Relaxed structures from a DFT study of N on O's site in amorphous In-Ga oxide (In:Ga = 1:5)

They can include metastable forms and reference structures, such as a clean host or a free molecule. Learned potentials proposed many of the starting structures, and made any amorphous part.

A periodic cell (Ga60In12NO107, charge -1), relaxed in HSE06:
180
Lattice="12.9771 0 0 0 12.9771 0 0 0 12.9771" pbc="T T T"
O 6.476 3.195 0.048
Ga 7.957 2.03 0.056
Ga 11.454 7.226 0.147
Ga 2.65 8.193 0.115
Ga 8.338 9.329 0.14
O 12.378 9.975 0.15
N 12.101 2.273 0.237
O 4.217 4.339 0.191
O 11.261 5.338 0.186
Ga 12.857 3.978 0.42
In 10.872 11.374 0.419
O 1.662 3.127 0.69
O 8.406 5.683 0.732
Ga 4.994 5.933 0.659
O 2.191 12.674 0.699
Ga 2.493 4.833 0.947
O 3.276 6.633 0.852
O 10.008 8.073 0.915
O 5.043 12.181 0.872
O 9.436 2.761 0.952
Ga 9.838 4.543 1.104
O 4.038 1.627 1.212
In 7.34 12.071 1.16
O 7.501 8.143 1.379
Ga 5.595 2.543 1.522
O 1.984 9.28 1.5
O 9.006 10.594 1.495
Ga 11.08 1.677 1.628
O 12.659 7.661 1.56
O 6.988 1.223 1.75
O 4.776 9.459 1.667
Ga 0.064 9.533 1.897
O 10.886 12.815 1.948
Ga 2.535 2.328 2.039
Ga 8.975 6.986 2.023
O 12.901 4.646 2.227
O 5.601 6.391 2.31
Ga 5.983 8.256 2.335
O 0.341 11.425 2.419
Ga 1.822 12.414 2.458
O 3.109 4.013 2.636
Ga 3.276 9.694 2.711
Ga 4.885 12.347 2.712
O 9.819 5.38 2.802
Ga 0.06 6.395 2.789
O 6.147 3.569 2.933
O 11.336 10.103 2.967
O 6.522 11.522 3.004
Ga 9.545 9.729 3.08
O 1.879 6.294 3.249
O 3.283 11.488 3.165
O 1.821 1.123 3.301
O 11.633 2.165 3.319
Ga 11.761 11.914 3.44
O 9.093 8.001 3.608
Ga 5.846 5.18 3.716
O 5 0.827 3.774
In 7.072 1.854 3.86
O 8.963 2.572 3.886
O 0.779 8.768 3.986
In 12.427 3.917 4.137
O 6.289 8.534 4.098
Ga 2.648 4.852 4.246
O 3.592 8.63 4.178
O 7.392 5.857 4.524
O 12.286 6.043 4.452
Ga 2.093 7.606 4.52
O 8.832 10.62 4.552
Ga 10.376 1.723 4.72
In 9.175 4.634 4.677
Ga 7.202 11.475 4.714
O 1.404 3.553 4.847
O 4.406 5.187 4.84
O 10.837 12.899 4.767
Ga 7.728 7.658 4.856
O 12.858 11.473 5.033
Ga 1.538 1.708 5.116
O 7.517 0.264 5.17
Ga 12.929 9.687 5.318
Ga 4.99 9.069 5.424
O 10.9 3.484 5.495
Ga 4.765 1.088 5.561
O 5.858 2.551 5.564
O 5.861 10.706 5.678
O 2.292 6.306 5.819
O 11.48 8.684 5.941
Ga 11.686 6.835 6.014
O 0.075 1.217 6.091
O 3.005 1.293 6.108
O 8.374 3.712 6.337
Ga 11.902 12.491 6.305
O 10.114 5.983 6.434
O 8.114 8.497 6.403
In 9.372 10.064 6.526
O 5.469 7.688 6.594
O 3.678 9.948 6.576
O 9.871 1.356 6.677
In 4.327 6.007 6.796
Ga 8.217 0.577 6.87
O 5.008 0.02 7.017
Ga 6.758 3.233 6.983
O 0.877 9.662 6.964
O 11.002 11.012 7.133
Ga 10.054 3.137 7.216
Ga 4.798 11.22 7.307
O 8.208 11.788 7.309
O 12.813 6.508 7.428
O 5.733 4.596 7.737
Ga 1.562 6.072 7.705
Ga 2.489 9.272 7.744
O 3.003 4.797 7.939
Ga 3.333 0.788 7.979
Ga 0.034 1.557 7.989
O 7.296 1.741 8.02
O 11.827 2.987 8.124
O 2.694 7.476 8.13
In 6.886 8.359 8.137
In 12.113 9.577 8.129
O 12.376 12.806 8.127
Ga 9.775 6.005 8.263
O 8.127 6.679 8.545
O 5.889 10.307 8.496
O 1.788 1.768 8.579
O 4.534 1.992 8.727
O 9.263 4.055 8.663
O 3.304 12.033 8.654
O 10.776 8.028 8.783
Ga 7.446 11.179 8.862
O 8.491 9.681 8.976
Ga 4.044 3.733 9.051
In 6.757 5.443 9.414
O 11.152 5.584 9.523
O 5.726 7.281 9.538
O 2.958 9.494 9.537
O 0.377 8.644 9.554
Ga 11.867 3.907 9.725
O 0.987 6.155 9.718
Ga 12.241 7.069 9.651
In 6.311 1.399 9.877
Ga 11.882 12.428 9.922
Ga 2.093 7.825 10.052
O 11.685 10.564 10.077
O 7.374 12.478 10.128
O 5.54 3.957 10.239
O 12.808 1.153 10.261
Ga 2.92 11.178 10.261
Ga 1.582 2.143 10.43
Ga 9.005 3.532 10.43
In 9.889 9.063 10.432
O 10.319 0.313 10.508
O 0.487 3.679 10.588
O 2.999 3.568 10.666
O 10.696 3.114 10.9
O 8.181 5.119 10.929
O 3.24 6.531 10.881
O 7.958 2.168 11.046
Ga 1.82 5.059 10.99
Ga 4.819 7.457 11.074
O 1.214 11.188 11.057
Ga 8.869 12.445 11.216
Ga 0.052 9.608 11.329
O 11.616 7.916 11.396
O 2.274 0.802 11.468
O 5.011 1.42 11.572
Ga 11.524 1.546 11.613
O 8.412 8.125 11.648
O 4.06 11.58 11.65
Ga 4.93 3.269 11.836
O 1.429 8.37 11.79
O 9.474 10.718 11.835
Ga 7.877 6.442 12.157
O 5.987 6.536 12.236
O 4.229 8.831 12.168
Ga 1.006 12.63 12.242
O 12.143 12.622 12.204
Ga 3.843 0.303 12.622
O 1.118 5.34 12.697
O 6.847 10.479 12.793
O 8.535 0.215 12.856
Ga 5.008 10.441 12.851
